Relaxed crystal structures

Na4OI2 (I4/mmm), relaxed in rev-vdW-DF2:
{"group": "I4/mmm", "cell": {"a": 4.653, "c": 15.919}, "sites": [["Na", "4c", 0, 0.5, 0], ["Na", "4e", 0, 0, 0.1431], ["O", "2a", 0, 0, 0], ["I", "4e", 0, 0, 0.3465]]}

NaIO4 (I41/a), relaxed in rev-vdW-DF2:
{"group": "I4_1/a", "origin": 2, "cell": {"a": 5.333, "c": 11.89}, "sites": [["Na", "4b", 0, 0.25, 0.625], ["I", "4a", 0, 0.25, 0.125], ["O", "16f", 0.1545, 0.0118, 0.2069]]}

NaTaO3 (Pm-3m), relaxed in rev-vdW-DF2:
{"group": "Pm-3m", "cell": {"a": 3.963}, "sites": [["Na", "1a", 0, 0, 0], ["Ta", "1b", 0.5, 0.5, 0.5], ["O", "3c", 0, 0.5, 0.5]]}

K4Na2O (I4/mmm), relaxed in rev-vdW-DF2:
{"group": "I4/mmm", "cell": {"a": 5.359, "c": 20.881}, "sites": [["K", "4c", 0, 0.5, 0], ["K", "4e", 0, 0, 0.1222], ["O", "2a", 0, 0, 0], ["Na", "4e", 0, 0, 0.3074]]}

NaTcO4 (I41/a), relaxed in rev-vdW-DF2:
{"group": "I4_1/a", "origin": 2, "cell": {"a": 5.325, "c": 11.752}, "sites": [["Na", "4b", 0, 0.25, 0.625], ["Tc", "4a", 0, 0.25, 0.125], ["O", "16f", 0.132, 0.0162, 0.2078]]}

Na2TiOBr4 (Imm2), relaxed in rev-vdW-DF2:
{"group": "Imm2", "cell": {"a": 7.52, "b": 14.293, "c": 3.914}, "sites": [["Na", "4d", 0, 0.2123, 0], ["Ti", "2a", 0, 0, 0.4448], ["O", "2a", 0, 0, 0.0103], ["Br", "8e", 0.2423, 0.1268, 0.5068]]}

NaBaOI (P4/nmm), relaxed in rev-vdW-DF2:
{"group": "P4/nmm", "origin": 2, "cell": {"a": 4.817, "c": 10.177}, "sites": [["O", "2a", 0.75, 0.25, 0], ["Na", "2b", 0.75, 0.25, 0.5], ["Ba", "2c", 0.25, 0.25, 0.0893], ["I", "2c", 0.25, 0.25, 0.6807]]}

NaLaTi2O6 (R32), relaxed in rev-vdW-DF2:
{"group": "R32", "cell": {"a": 5.476, "c": 13.349}, "sites": [["Na", "3a", 0, 0, 0], ["La", "3b", 0, 0, 0.5], ["Ti", "6c", 0, 0, 0.2507], ["O", "9d", 0.5558, 0, 0], ["O", "9e", 0.4422, 0, 0.5]]}

NaLaTi2O6 (R3), relaxed in rev-vdW-DF2:
{"group": "R3", "cell": {"a": 5.477, "c": 13.389}, "sites": [["Na", "3a", 0, 0, 0.012], ["La", "3a", 0, 0, 0.51], ["Ti", "3a", 0, 0, 0.2598], ["Ti", "3a", 0, 0, 0.7585], ["O", "9b", 0.5567, 0.0013, 0.0008], ["O", "9b", 0.4429, 0.0008, 0.5009]]}

NaAcTi2O6 (R3), relaxed in rev-vdW-DF2:
{"group": "R3", "cell": {"a": 5.53, "c": 13.551}, "sites": [["Na", "3a", 0, 0, 0.013], ["Ac", "3a", 0, 0, 0.5089], ["Ti", "3a", 0, 0, 0.2608], ["Ti", "3a", 0, 0, 0.7603], ["O", "9b", 0.5379, -0.0003, 0.0023], ["O", "9b", 0.4696, 0.0007, 0.5018]]}

NaAcTi2O6 (Amm2), relaxed in rev-vdW-DF2:
{"group": "Amm2", "cell": {"a": 7.916, "b": 5.514, "c": 5.518}, "sites": [["Ac", "2a", 0, 0, 0.018], ["Na", "2b", 0.5, 0, 0.0312], ["Ti", "4c", 0.2636, 0, 0.5228], ["O", "2a", 0, 0, 0.5125], ["O", "2b", 0.5, 0, 0.5113], ["O", "8f", 0.2394, 0.2497, 0.262]]}

NaAcTi2O6 (Amm2), relaxed in r2SCAN:
{"group": "Amm2", "cell": {"a": 7.901, "b": 5.507, "c": 5.514}, "sites": [["Ac", "2a", 0, 0, 0.018], ["Na", "2b", 0.5, 0, 0.0364], ["Ti", "4c", 0.2644, 0, 0.5239], ["O", "2a", 0, 0, 0.5109], ["O", "2b", 0.5, 0, 0.5092], ["O", "8f", 0.2405, 0.2499, 0.2601]]}
